Relaxed structures: amorphous Ge11Si5Te63Se21

A learned potential made each cell by melting and quenching, and DFT then relaxed it at 0 K.

A cell of the glass, with its volume free (11 Ge, 21 Se, 5 Si and 63 Te atoms), relaxed in r2SCAN+rVV10:
100
Lattice="15.0928 0 0 0 15.0928 0 0 0 15.0928" pbc="T T T"
Se 8.919 1.536 0.123
Se 5.705 6.672 0.136
Te 12.744 14.976 1.002
Se 2.753 4.709 1.101
Te 9.286 11.96 1.223
Te 2.597 14.475 1.182
Se 5.365 2.227 1.297
Se 14.254 6.368 1.301
Te 7.156 8.371 1.351
Te 12.042 11.534 1.398
Te 0.053 2.512 1.601
Se 5.244 11.374 1.627
Se 9.582 4.722 1.818
Ge 4.038 6.557 1.84
Ge 11.878 3.643 1.922
Se 10.971 8.069 1.894
Si 0.743 4.904 2.102
Se 2.713 8.532 2.072
Si 4.027 13.044 2.655
Se 11.019 1.359 2.826
Si 4.059 10.08 3.093
Te 14.416 14.042 3.213
Ge 11.713 9.811 3.324
Ge 10.288 6.331 3.357
Si 5.398 1.406 3.452
Si 14.125 6.82 3.549
Se 7.51 2.198 3.757
Se 5.14 5.773 3.785
Ge 6.566 7.657 3.8
Se 2.6 11.685 3.859
Se 5.59 14.244 3.851
Ge 0.15 1.298 3.968
Te 9.703 13.315 4.029
Te 14.187 9.28 4.139
Se 0.889 5.631 4.267
Se 3.838 2.595 4.626
Te 12.328 5.536 4.78
Te 9.637 10.694 4.791
Se 5.331 9.413 4.876
Ge 11.488 1.476 5.157
Te 8.664 7.169 5.264
Te 2.249 0.804 5.555
Se 13.735 2.088 5.728
Se 10.128 3.225 6.044
Ge 7.916 2.31 6.082
Te 10.602 14.514 6.51
Te 14.559 14.28 6.835
Te 6.889 4.451 7.111
Te 4.579 12.663 7.05
Te 1.214 7.098 7.347
Te 12.542 8.158 7.349
Te 7.543 0.079 7.404
Te 0.046 11.634 7.459
Te 12.426 10.879 7.723
Te 4.749 0.364 8.028
Te 7.134 10.454 7.989
Te 3.166 5.042 8.076
Te 14.397 4.594 8.419
Te 4.837 7.275 8.425
Te 10.644 5.076 8.889
Te 3.173 11.196 8.852
Te 5.429 3.124 9.039
Te 8.958 8.526 8.973
Te 12.344 2.822 9.229
Te 1.231 2.751 9.265
Te 9.083 12.492 9.318
Te 14.665 0.484 9.402
Te 0.908 8.512 9.709
Te 12.013 7.19 10.07
Te 5.313 10.026 10.395
Te 6.48 6.541 10.574
Ge 9.831 10.33 10.626
Te 10.036 1.295 10.91
Te 12.454 10.515 10.914
Te 11.227 13.826 10.876
Te 1.923 13.57 10.997
Te 6.283 12.687 11.092
Te 7.323 0.574 11.445
Te 0.533 6.493 11.534
Te 4.666 5.005 12.015
Te 9.321 4.251 12.185
Te 4.099 1.476 12.806
Se 8.699 7.467 12.847
Te 3.929 12.717 12.767
Te 1.422 0.475 12.928
Te 3.592 9.89 12.856
Te 11.053 6.383 13.133
Te 2.833 6.799 13.094
Te 8.922 10.005 13.105
Te 0.018 9.538 13.369
Te 12.266 9.43 13.554
Te 10.131 13.142 13.689
Te 14.323 3.588 13.804
Te 14.071 13.719 13.754
Ge 8.156 14.889 13.78
Te 7.607 3.479 14.196
Te 11.897 2.492 14.374
Te 0.444 11.745 15.021
Se 6.435 13.77 14.976
Ge 4.705 0.379 15.09

A cell of the glass, with its volume free (11 Ge, 21 Se, 5 Si and 63 Te atoms), relaxed in r2SCAN+rVV10:
100
Lattice="15.1681 0 0 0 15.1681 0 0 0 15.1681" pbc="T T T"
Se 14.45 13.666 0.008
Te 6.214 14.713 0.006
Te 10.478 9.018 0.365
Se 2.142 9.516 0.377
Te 5.25 10.671 0.385
Te 9.382 1.698 0.495
Ge 1.11 1.58 0.84
Se 1.243 5.745 1.094
Te 7.577 12.059 1.162
Te 7.544 7.358 1.481
Te 14.135 2.748 1.717
Ge 0.723 14.486 1.787
Te 10.885 15 1.782
Te 5.828 5.192 1.946
Te 3.141 2.649 1.98
Te 2.804 12.962 2.164
Te 9.376 3.813 2.338
Te 12.888 6.798 2.36
Ge 1.236 9.296 2.606
Te 10.854 10.628 2.621
Ge 0.271 7.025 2.831
Se 14.625 10.895 2.777
Te 6.204 0.792 3.51
Te 6.423 11.824 3.687
Te 0.848 2.914 3.865
Ge 11.633 8.498 3.937
Se 3.099 9.51 4.038
Te 14.384 14.659 4.001
Te 11.696 3.294 4.146
Te 10.294 0.952 4.537
Te 9.765 6.724 4.599
Te 3.286 14.009 4.654
Te 5.403 6.236 4.91
Te 1.298 5.987 5.007
Ge 13.864 11.053 5.049
Te 7.597 13.971 4.951
Te 11.951 12.891 5.105
Te 7.364 8.044 5.474
Ge 5.509 2.033 5.697
Se 3.324 3.075 5.718
Si 0.995 13.835 5.656
Te 1.476 8.691 5.893
Se 12.919 9.022 5.894
Te 9.675 11.416 6.072
Te 13.866 2.757 6.16
Te 7.342 3.806 6.247
Se 0.307 11.873 6.662
Te 13.54 5.417 6.762
Te 8.798 1.524 7.068
Se 4.897 0.395 7.385
Si 2.906 1.57 7.426
Se 1.093 0.113 7.464
Te 4.1 9.899 7.599
Se 6.476 11.004 7.602
Te 11.08 4.782 7.967
Te 7.216 7.031 8.458
Te 10.742 7.441 8.615
Ge 9.702 12.046 8.6
Te 0.122 8.462 8.845
Te 1.454 6.036 8.98
Se 2.511 2.891 9.197
Ge 7.298 9.516 9.277
Se 8.094 13.721 9.275
Se 11.631 13.172 9.428
Te 10.781 1.689 9.752
Te 6.633 2.054 9.849
Se 9.483 10.147 10.022
Ge 4.011 10.691 10.094
Se 3.914 13.085 10.231
Te 12.912 7.937 10.253
Si 9.974 14.513 10.295
Te 14.799 2.124 10.435
Te 3.472 6.838 10.699
Te 8.625 3.789 10.787
Se 5.968 9.887 11.218
Te 7.076 6.174 11.344
Te 4.303 2.174 11.381
Se 0.316 13.626 11.475
Se 2.184 10.255 11.557
Te 12.632 0.977 11.794
Si 2.31 12.527 11.757
Te 12.195 5.126 11.881
Te 14.826 4.338 12.1
Te 9.495 7.06 12.438
Te 12.452 11.497 12.583
Te 6.967 13.688 12.78
Te 9.708 14.335 12.824
Te 3.148 5.897 13.254
Te 14.362 7.862 13.4
Se 1.108 1.385 13.62
Si 0.839 14.289 13.597
Se 2.832 13.199 13.883
Te 9.998 11.244 13.983
Te 11.525 3.542 14.136
Te 14.385 10.57 14.221
Te 4.812 1.956 14.265
Te 6.409 8.505 14.4
Te 6.802 3.9 14.559
Ge 1.451 7.405 14.576
Te 9.645 5.555 14.976

A cell of the glass, with its volume free (11 Ge, 21 Se, 5 Si and 63 Te atoms), relaxed in r2SCAN+rVV10:
100
Lattice="15.2829 0 0 0 15.2829 0 0 0 15.2829" pbc="T T T"
Te 3.079 1.178 0.116
Te 1.598 8.164 0.122
Se 9.812 6.295 0.154
Se 5.551 6.45 0.561
Ge 9.42 8.579 0.725
Ge 12.921 9.713 0.689
Ge 5.878 8.801 0.78
Se 1.507 3.837 1.828
Te 3.789 9.896 1.848
Te 4.682 12.658 1.81
Te 5.147 0.578 1.914
Se 11.257 8.943 2.208
Te 14.986 10.274 2.201
Se 7.67 8.936 2.321
Te 11.141 14.024 2.268
Te 8.999 12.302 2.454
Te 0.12 0.078 2.834
Te 8.481 1.576 3.225
Se 13.908 6.195 3.153
Se 12.806 2.735 3.258
Ge 1.624 2.121 3.469
Ge 0.753 5.163 3.672
Te 13.315 11.4 4.144
Si 12.524 4.771 4.246
Se 10.369 5.575 4.167
Ge 10.381 0.178 4.32
Te 3.946 1.297 4.33
Te 2.218 7.147 4.507
Te 4.568 12.707 4.566
Te 9.652 10.741 4.681
Te 1.946 12.052 4.936
Se 12.242 1.438 5.152
Te 5.631 9.398 5.269
Te 7.717 3.101 5.362
Se 0.838 3.441 5.356
Te 0.516 14.385 5.361
Te 6.878 6.987 5.702
Te 7.434 11.262 6.245
Te 9.862 13.802 6.334
Si 10.803 5.72 6.402
Se 12.881 4.78 6.502
Te 13.496 10.061 6.548
Te 0.779 6.93 6.834
Te 4.018 4.036 6.905
Te 6.748 1.034 6.957
Se 10.656 7.898 7.07
Te 3.035 15.129 7.76
Se 9.485 4.657 7.939
Te 12.938 14.681 7.928
Si 6.188 6.686 8.105
Te 9.128 0.466 8.197
Ge 2.749 5.877 8.194
Te 14.967 11.72 8.25
Te 14.513 1.581 8.431
Se 4.211 7.757 8.544
Se 5.945 4.456 8.569
Te 9.495 11.189 8.947
Ge 9.729 6.801 8.974
Te 5.365 14.37 9.181
Te 3.539 12.212 9.272
Te 1.305 9.832 9.444
Te 13.667 7.627 9.523
Se 7.622 7.627 9.668
Te 1.361 0.706 9.893
Se 1.841 5.145 10.306
Te 5.452 10.393 10.351
Te 11.691 11.307 10.572
Te 12.19 14.042 10.625
Te 7.491 12.212 10.68
Te 11.503 2.52 10.94
Te 11.352 6.984 11.013
Se 4.15 2.224 11.153
Te 0.137 13.551 11.508
Se 8.023 2.508 11.624
Si 3.598 4.411 11.577
Te 14.753 9.273 11.604
Se 5.428 5.77 11.76
Te 13.423 4.196 12.014
Te 2.73 13.215 12.503
Ge 5.969 1.821 12.678
Te 15.141 2.161 12.736
Te 9.879 14.365 12.861
Ge 11.194 1.33 13.243
Te 8.617 6.129 13.17
Te 3.203 8.715 13.213
Te 5.873 14.529 13.275
Si 8.277 3.635 13.601
Ge 4.356 6.466 13.802
Te 6.41 9.941 13.777
Te 15.023 11.703 13.757
Te 2.639 4.518 13.932
Te 9.245 10.163 13.948
Te 12.998 8.031 13.964
Te 13.468 0.619 14.325
Te 15.127 6.227 14.364
Se 6.263 3.164 14.628
Te 12.317 11.854 14.554
Te 10.213 2.876 15.046
Te 1.71 14.119 15.028
Te 8.042 14.584 14.954

A cell of the glass, with its volume free (11 Ge, 21 Se, 5 Si and 63 Te atoms), relaxed in r2SCAN+rVV10:
100
Lattice="15.1293 0 0 0 15.1293 0 0 0 15.1293" pbc="T T T"
Ge 9.322 5.181 0.164
Se 13.592 7.392 0.623
Te 0.924 12.473 0.822
Te 7.382 1.371 0.857
Te 12.46 14.507 1.178
Se 2.697 2.021 1.263
Te 14.087 1.624 1.399
Se 7.283 4.97 1.41
Ge 1.09 0.16 1.54
Se 11.163 4.605 1.571
Te 6.931 10.2 1.845
Te 7.888 13.97 1.818
Se 0.989 5.059 2.019
Si 11.899 6.709 2.068
Te 4.388 11.313 2.22
Te 10.011 8.336 2.294
Si 14.848 6.905 2.471
Te 3.369 7.913 3.118
Te 4.48 0.379 3.312
Te 7.925 2.679 3.336
Te 12.318 10.411 3.325
Se 4.505 4.409 3.479
Si 2.57 5.578 3.613
Se 0.923 8.555 3.559
Te 10.498 12.373 3.728
Se 13.178 6.528 3.978
Te 1.686 14.746 4.189
Te 14.71 11.715 4.341
Te 12.175 2.451 4.474
Te 9.805 1.019 4.609
Te 13.848 14.316 4.662
Ge 4.012 2.52 4.872
Te 4.837 11.671 5
Te 10.025 6.201 5.321
Te 5.996 14.182 5.323
Te 1.443 2.378 5.382
Te 1.335 5.341 5.837
Te 7.8 9.878 5.817
Se 7.458 4.123 6.064
Te 5.354 7.461 6.296
Te 9.568 12.128 6.351
Te 10.275 8.724 6.507
Te 5.579 2.371 6.961
Te 12.797 3.041 7.058
Ge 11.451 5.258 7.282
Te 2.833 7.226 7.31
Te 11.203 14.494 7.443
Te 13.979 14.794 7.43
Te 3.654 0.024 7.729
Se 13.161 6.898 7.79
Te 1.87 11.984 7.848
Te 12.891 10.91 7.899
Te 0.227 9.763 8.084
Ge 7.817 4.645 8.383
Te 9.074 1.38 8.552
Te 6.768 7.055 8.646
Te 5.659 13.117 8.919
Te 2.73 3.789 9.178
Se 10.079 5.037 9.225
Te 6.804 10.242 9.416
Te 2.077 1.058 9.741
Ge 9.938 7.927 9.835
Si 13.623 6.351 9.974
Te 7.105 2.706 10.08
Te 0.917 13.208 10.108
Se 13.886 4.045 10.214
Se 0.68 6.948 10.429
Te 9.439 10.744 10.383
Te 9.602 14.515 10.457
Te 12.391 11.458 10.607
Si 0.919 4.672 10.676
Se 4.493 5.702 11.156
Te 12.023 7.374 11.57
Se 5.471 9.61 11.61
Te 5.46 13.613 11.566
Te 12.429 14.647 11.818
Te 8.44 6.588 11.871
Te 2.736 11.745 11.859
Ge 5.952 7.326 12.242
Te 7.65 0.248 12.255
Te 14.53 10.444 12.457
Te 12.537 2.025 12.911
Se 1.237 4.048 12.873
Ge 3.567 4.584 13.038
Se 4.849 2.556 13.124
Se 1.364 0.321 13.264
Se 9.217 3.667 13.468
Ge 2.342 13.34 13.886
Ge 13.678 13.389 14.137
Ge 3.382 1.128 14.289
Te 12.5 10.995 14.256
Te 3.77 10.086 14.355
Te 7.549 10.976 14.391
Te 9.33 7.699 14.526
Te 10.394 1.68 14.678
Se 4.458 14.171 14.713
Se 3.652 5.919 15
Te 6.021 6.936 14.964
Te 1.115 9.692 14.95
Te 9.517 12.9 15

A cell of the glass, with its volume free (11 Ge, 21 Se, 5 Si and 63 Te atoms), relaxed in r2SCAN+rVV10:
100
Lattice="15.2256 0 0 0 15.2256 0 0 0 15.2256" pbc="T T T"
Te 0.622 12.548 0.329
Te 14.029 14.76 0.367
Te 8.572 10.631 0.549
Te 6.169 1.041 0.565
Te 0.024 6.881 0.573
Te 2.869 4.1 0.674
Te 8.252 13.428 1.024
Te 9.19 5.389 1.055
Te 5.559 3.668 1.275
Ge 11.529 4.359 1.598
Se 4.486 8.923 1.756
Te 2.186 0.023 2.117
Te 11.003 1.845 2.208
Te 0.873 8.952 2.235
Te 4.56 11.59 2.153
Te 11.189 13.5 2.486
Te 9.731 9.447 2.679
Te 4.823 14.714 2.801
Te 13.62 9.92 2.965
Te 8.499 3.948 3.305
Te 1.812 4.59 3.288
Te 12.893 5.81 3.288
Se 14.371 2.071 3.542
Se 13.497 13.296 3.69
Te 2.475 11.726 4.001
Te 7.515 9.181 4.382
Te 4.969 2.484 4.454
Ge 1.323 2.197 4.746
Te 7.327 11.89 4.742
Se 8.161 0.136 4.794
Ge 13.699 0.168 4.762
Te 4.086 5.109 4.782
Ge 10.26 14.199 4.836
Te 7.546 5.75 5.15
Te 2.062 7.87 5.491
Te 13.256 8.955 5.522
Te 11.803 5.117 5.736
Se 11.657 0.555 5.928
Te 3.665 10.109 5.916
Te 9.911 7.093 5.961
Te 9.824 11.975 6.127
Se 0.445 4.094 6.317
Te 0.487 14.778 6.335
Se 4.983 14.461 6.718
Ge 4.803 1.627 6.899
Ge 7.255 15.08 7.038
Te 14.736 10.594 7.119
Se 5.654 7.608 7.193
Te 13.193 2.867 7.857
Ge 1.831 7.151 8.001
Se 6.894 1.969 8.065
Te 12.689 12.267 8.062
Se 2.856 1.698 8.24
Si 1.686 3.655 8.163
Se 3.164 5.281 8.719
Te 8.353 13.338 8.66
Te 14.271 14.509 8.656
Se 14.806 6.678 8.776
Te 7.724 9.865 8.88
Si 6.731 7.588 9.112
Te 10.851 2.401 9.236
Te 8.474 5.664 9.218
Te 11.744 9.226 9.418
Se 2.152 8.952 9.507
Te 2.197 13.118 9.542
Te 0.048 2.832 9.933
Te 4.543 11.689 9.93
Te 11.299 6.489 10.054
Te 10.721 15.018 10.294
Si 0.566 7.673 10.585
Se 5.207 7.207 10.773
Te 9.683 10.415 10.777
Te 6.442 13.521 10.814
Te 4.17 0.599 11.41
Te 12.865 1.044 11.725
Ge 8.078 5.131 11.813
Se 14.495 8.895 11.999
Te 2.481 2.855 12.051
Se 6.089 3.9 12.084
Se 1.569 6.231 12.073
Te 1.197 12.831 12.205
Te 12.839 12.157 12.42
Te 11.878 5.771 12.729
Te 9.829 3.539 12.824
Si 6.125 7.79 12.774
Te 7.445 1.767 12.983
Se 8.306 7.25 12.95
Ge 14.189 14.386 12.968
Te 3.538 14.118 13.41
Se 5.863 9.953 13.465
Ge 0.821 7.938 13.558
Te 0.635 1.587 13.756
Se 2.36 9.743 13.83
Te 9.45 14.54 13.993
Se 4.714 6.689 14.197
Te 11.595 1.367 14.686
Si 4.261 8.857 14.747
Te 13.214 4.045 14.828
Te 13.642 10.969 14.798
Ge 2.981 1.276 15.075

A cell of the glass, with its volume free (11 Ge, 21 Se, 5 Si and 63 Te atoms), relaxed in r2SCAN+rVV10:
100
Lattice="15.0327 0 0 0 15.0327 0 0 0 15.0327" pbc="T T T"
Te 0.806 3.622 0.011
Te 7.409 4.349 0.645
Se 7.082 9.408 0.573
Te 11.486 6.002 0.747
Se 3.367 10.248 0.804
Te 9.488 0.41 0.967
Te 13.452 1.568 1.671
Te 0.324 7.507 1.659
Si 5.144 9.141 1.743
Se 4.339 7.001 1.778
Se 12.368 9.731 2.058
Se 0.268 12.01 2.146
Ge 1.451 14.176 2.303
Te 10.194 4.208 2.409
Te 0.989 4.961 2.497
Ge 12.872 7.426 2.485
Te 6.461 5.904 2.728
Si 7.857 9.763 2.7
Te 3.662 1.994 2.803
Ge 2.455 11.179 2.8
Se 9.235 11.581 2.848
Te 7.398 14.745 3.116
Te 6.398 2.311 3.162
Se 3.503 13.284 3.224
Te 12.729 3.697 3.55
Se 9.155 8.103 3.608
Te 0.397 1.084 3.703
Ge 10.695 9.913 3.721
Se 5.837 9.874 3.8
Te 12.395 13.428 4.211
Te 9.681 1.161 4.51
Se 2.305 9.535 4.494
Ge 14.143 11.33 4.505
Te 12.688 6.649 4.968
Te 3.642 5.575 5.264
Te 3.344 0.894 5.376
Te 0.836 6.303 5.477
Se 11.554 10.02 5.961
Te 0.609 12.884 6.122
Te 11.822 2.341 6.198
Ge 11.174 12.37 6.211
Te 0.234 3.601 6.385
Ge 2.303 10.989 6.436
Se 8.802 12.671 6.351
Ge 8.872 15.007 6.711
Te 3.125 3.271 6.929
Te 6.481 3.48 6.938
Te 4.765 11.735 6.855
Te 5.941 6.439 7.026
Te 10.256 4.986 7.092
Te 6.548 0.533 7.585
Se 8.278 9.479 7.803
Te 0.007 1.092 8.273
Te 1.51 9.335 8.316
Te 10.777 0.666 8.41
Te 8.471 6.931 8.516
Te 2.702 0.638 8.579
Te 11.78 12.941 8.728
Te 13.64 6.738 8.819
Te 8.552 3.773 8.905
Se 11.598 10.192 9.446
Te 4.181 12.603 9.428
Si 9.32 10.302 9.643
Te 1.439 5.787 9.719
Te 14.779 13.371 9.949
Te 12.909 3.022 10.037
Ge 3.283 10.154 10.019
Te 4.022 4.399 10.133
Se 8.401 12.382 10.088
Te 5.658 9.117 10.351
Te 5.921 0.938 10.939
Te 12.042 7.013 10.953
Ge 15.03 4.123 11.152
Te 2.049 13.819 11.434
Te 10.919 4.407 11.505
Te 14.508 10.708 11.682
Te 8.802 9.158 11.864
Se 1.16 2.24 11.954
Te 6.406 5.455 12.052
Te 8.407 1.187 12.247
Se 2.453 10.098 12.221
Si 7.974 11.541 12.171
Te 11.925 11.588 12.174
Te 12.833 0.547 12.324
Ge 3.291 3.27 12.33
Te 0.959 7.574 12.647
Te 4.853 7.663 12.571
Te 5.528 11.838 12.79
Se 4.614 1.481 13.112
Te 14.069 5.544 13.183
Te 0.721 12.624 13.732
Te 8.54 6.062 13.803
Se 9.265 12.468 13.811
Se 14.446 9.171 13.948
Te 11.17 1.97 14.101
Si 8.145 14.473 14.09
Se 3.035 4.698 14.238
Te 12.969 13.395 14.173
Te 5.905 13.678 14.903
Te 1.707 15.023 14.901
